Relaxed structures from a DFT study of these cases:
- a 2-atom Ti cluster on bare θ-TaN(0001), ending in Ta
- a single Ti adatom on bare θ-TaN(0001), ending in Ta
- a 3-atom Ti cluster on bare θ-TaN(0001), ending in Ta
- a 4-atom Ti cluster on bare θ-TaN(0001), ending in Ta
- a 5-atom Ti cluster on bare θ-TaN(0001), ending in Ta
- a 6-atom Ti cluster on bare θ-TaN(0001), ending in Ta

They can include metastable forms and reference structures, such as a clean host or a free molecule. Learned potentials proposed many of the starting structures, and made any amorphous part.

A slab (N36Ta48Ti6, net moment 2.5 μB), relaxed in r2SCAN+rVV10 with the first 36 atoms held:
90
Lattice="10.1499 0 0 -5.0749 8.79 0 0 0 27.1" pbc="T T F"
Ta 0 0 2
Ta 5.075 0 2
Ta 2.537 1.465 2
Ta 7.612 1.465 2
Ta 0 2.93 2
Ta 5.075 2.93 2
Ta -2.538 4.395 2
Ta 2.537 4.395 2
Ta 0 5.86 2
Ta 5.075 5.86 2
Ta -2.538 7.325 2
Ta 2.537 7.325 2
N 3.383 0 3.44
N 8.458 0 3.44
N 0.846 1.465 3.44
N 5.921 1.465 3.44
N -1.692 2.93 3.44
N 3.383 2.93 3.44
N 0.846 4.395 3.44
N 5.921 4.395 3.44
N -1.692 5.86 3.44
N 3.383 5.86 3.44
N -4.229 7.325 3.44
N 0.846 7.325 3.44
Ta 0 0 4.88
Ta 5.075 0 4.88
Ta 2.537 1.465 4.88
Ta 7.612 1.465 4.88
Ta 0 2.93 4.88
Ta 5.075 2.93 4.88
Ta -2.538 4.395 4.88
Ta 2.537 4.395 4.88
Ta 0 5.86 4.88
Ta 5.075 5.86 4.88
Ta -2.538 7.325 4.88
Ta 2.537 7.325 4.88
N 3.385 -0.001 6.327
N 0.844 1.467 6.327
N 5.921 1.463 6.326
N -1.693 2.931 6.328
N 3.382 2.929 6.324
N 0.844 4.395 6.326
N 5.922 4.396 6.326
N -1.693 5.86 6.326
N 3.383 5.861 6.326
N -4.229 7.326 6.326
N 0.847 7.324 6.328
N 3.383 8.789 6.326
Ta 0.001 0.002 7.767
Ta 2.536 1.463 7.762
Ta 7.612 1.462 7.768
Ta -0.004 2.932 7.772
Ta 5.074 2.928 7.76
Ta -2.539 4.397 7.771
Ta 2.536 4.394 7.761
Ta -0.003 5.859 7.768
Ta 5.076 5.863 7.764
Ta -2.537 7.327 7.767
Ta 2.54 7.324 7.771
Ta 0.003 8.787 7.773
N 0.823 1.463 9.19
N 5.925 1.455 9.192
N 3.379 2.921 9.174
N 8.447 2.93 9.194
N 0.836 4.393 9.194
N 5.928 4.399 9.188
N -1.702 5.872 9.185
N 3.381 5.867 9.19
N -4.215 7.349 9.184
N 0.851 7.316 9.194
N -1.682 8.77 9.191
N 3.398 8.786 9.185
Ta 2.509 1.421 10.63
Ta 7.632 1.445 10.645
Ta 5.072 2.923 10.634
Ta 2.534 4.383 10.638
Ta -0.029 5.867 10.645
Ta 5.1 5.906 10.626
Ta -0.003 0.014 10.667
Ta -0.052 2.939 10.666
Ta -2.544 4.418 10.67
Ta -2.524 7.33 10.667
Ta 2.56 7.332 10.669
Ta 0.033 8.75 10.666
Ti 4.057 1.543 12.906
Ti 1.787 2.811 12.908
Ti 6.606 2.853 12.883
Ti 4.36 4.617 12.858
Ti 1.703 5.668 12.882
Ti 3.631 3.377 14.806

A slab (N36Ta48Ti6, net moment 0.7 μB), relaxed in RPBE with the first 36 atoms held:
90
Lattice="10.1499 0 0 -5.0749 8.79 0 0 0 27.1" pbc="T T F"
Ta 0 0 2
Ta 5.075 0 2
Ta 2.537 1.465 2
Ta 7.612 1.465 2
Ta 0 2.93 2
Ta 5.075 2.93 2
Ta -2.538 4.395 2
Ta 2.537 4.395 2
Ta 0 5.86 2
Ta 5.075 5.86 2
Ta -2.538 7.325 2
Ta 2.537 7.325 2
N 3.383 0 3.44
N 8.458 0 3.44
N 0.846 1.465 3.44
N 5.921 1.465 3.44
N -1.692 2.93 3.44
N 3.383 2.93 3.44
N 0.846 4.395 3.44
N 5.921 4.395 3.44
N -1.692 5.86 3.44
N 3.383 5.86 3.44
N -4.229 7.325 3.44
N 0.846 7.325 3.44
Ta 0 0 4.88
Ta 5.075 0 4.88
Ta 2.537 1.465 4.88
Ta 7.612 1.465 4.88
Ta 0 2.93 4.88
Ta 5.075 2.93 4.88
Ta -2.538 4.395 4.88
Ta 2.537 4.395 4.88
Ta 0 5.86 4.88
Ta 5.075 5.86 4.88
Ta -2.538 7.325 4.88
Ta 2.537 7.325 4.88
N 3.385 -0.001 6.349
N 8.458 -0.001 6.349
N 0.844 1.466 6.35
N 5.922 1.463 6.348
N 3.382 2.928 6.345
N 0.843 4.395 6.348
N 5.922 4.396 6.348
N -1.693 5.86 6.349
N 3.383 5.862 6.348
N -4.229 7.326 6.348
N -1.693 2.93 6.351
N 0.846 7.325 6.351
Ta 0.001 0.002 7.812
Ta 2.536 1.463 7.808
Ta 7.612 1.462 7.813
Ta -0.003 2.932 7.817
Ta 5.075 2.928 7.804
Ta -2.538 4.396 7.816
Ta 2.536 4.394 7.803
Ta -0.003 5.858 7.813
Ta 5.076 5.862 7.806
Ta -2.536 7.327 7.812
Ta 2.539 7.325 7.815
Ta 0.003 8.788 7.817
N 3.378 2.921 9.236
N 3.38 5.866 9.25
N -4.215 7.351 9.248
N 0.827 1.463 9.259
N 5.924 1.458 9.26
N 8.45 2.931 9.264
N 0.837 4.395 9.26
N 5.927 4.395 9.251
N -1.704 5.87 9.257
N 0.85 7.318 9.263
N -1.684 8.773 9.259
N 3.398 8.785 9.256
Ta 2.515 1.425 10.726
Ta 7.629 1.449 10.731
Ta 5.063 2.923 10.722
Ta 2.537 4.383 10.72
Ta -0.022 5.866 10.731
Ta 5.095 5.896 10.698
Ta -0.003 0.013 10.752
Ta -0.045 2.94 10.758
Ta 7.601 4.408 10.76
Ta -2.525 7.329 10.752
Ta 2.554 7.322 10.759
Ta 0.032 8.754 10.757
Ti 4.102 1.555 13.04
Ti 6.578 2.806 13.022
Ti 1.848 2.867 13.038
Ti 4.415 4.706 12.992
Ti 1.685 5.632 13.021
Ti 3.735 3.508 14.889
